Computed properties of MoMnNi6 (P-6m2)

This crystal was built from VCrCo6 (P-6m2; itself a constructed crystal) by replacing Cr by Mn, then replacing V by Mo, then replacing Co by Ni.

The geometry is from r2SCAN (500 eV cutoff) under symmetry constraints. Values from PBEsol and the machine-learned potential MACE-MPA-0 follow a separate relaxation.

Computing times, on virtual CPUs of a shared AMD EPYC server
Method | k-points | One run
r2SCAN | 9×9×10 | 2.3 min on 2 CPUs
PBEsol | 9×9×10 | 2.6 min on 1 CPU
r2SCAN+rVV10 | 9×9×10 | 2.4 min on 1 CPU
HSE06 | 7×7×8 | 2 min on 12 CPUs
MACE-MPA-0 | n/a | under 1 s on 1 CPU
PBEsol+DMFT (w2dynamics) | 12×12×12 | not given
One run is the wall time to compute the 8-atom cell from scratch, at fixed geometry with those k-points, plus any analysis of its bands, orbitals and charges, which differs between methods. DMFT's k-points and times are for primitive cells, which can have fewer atoms, and one run covers its bands and all the iterations of its loop.

r2SCAN tends to overstate a metal's moments. The formation energy's elemental references include antiferromagnetic fcc Mn. Bulk MoMnNi6 was computed with parallel spins. At its relaxed geometry under PBEsol, the lower of two antiparallel starts ends about 30 meV per magnetic atom higher, and no other order was tried.

Formation energy (eV/atom): r2SCAN gives −0.076, PBEsol gives −0.070, MACE-MPA-0 gives −0.092
Spin moment per atom (μB): r2SCAN gives 0.64, PBEsol gives 0.53
Volume per atom (Å³): r2SCAN gives 11.36, PBEsol gives 11.15, MACE-MPA-0 gives 11.69
Bulk modulus (GPa): MACE-MPA-0 gives 206

It has no band gap in r2SCAN, and the states at the Fermi level are mainly Ni d and Mo d. Dynamical mean-field theory (PBEsol+DMFT in w2dynamics; U = 6 eV and J = 0.76 eV on Mn d; U = 3.2 eV and J = 0.53 eV on Mo d; U = 8.5 eV and J = 0.93 eV on Ni d) describes the paramagnet at 600 K. Such results depend on U and J. The paramagnet is a metal whose carriers scatter off the localised d electrons of Mn, so no mass enhancement is given. It has unscreened d moments of up to 3.6 μB.

At 0 K, MACE-MPA-0 finds no imaginary vibration in a supercell of 64 atoms.

The crystal is hexagonal (P-6m2). Its primitive cell in POSCAR format:
MoMnNi6
1.0
5.05 0 0
-2.525 4.3734 0
0 0 4.1157
Mo Mn Ni
1 1 6
Direct
0 0 0
0.3333 0.6667 0.5
0.5043 0.4957 0
0.9913 0.4957 0
0.5043 0.0087 0
0.8304 0.1696 0.5
0.3391 0.1696 0.5
0.8304 0.6609 0.5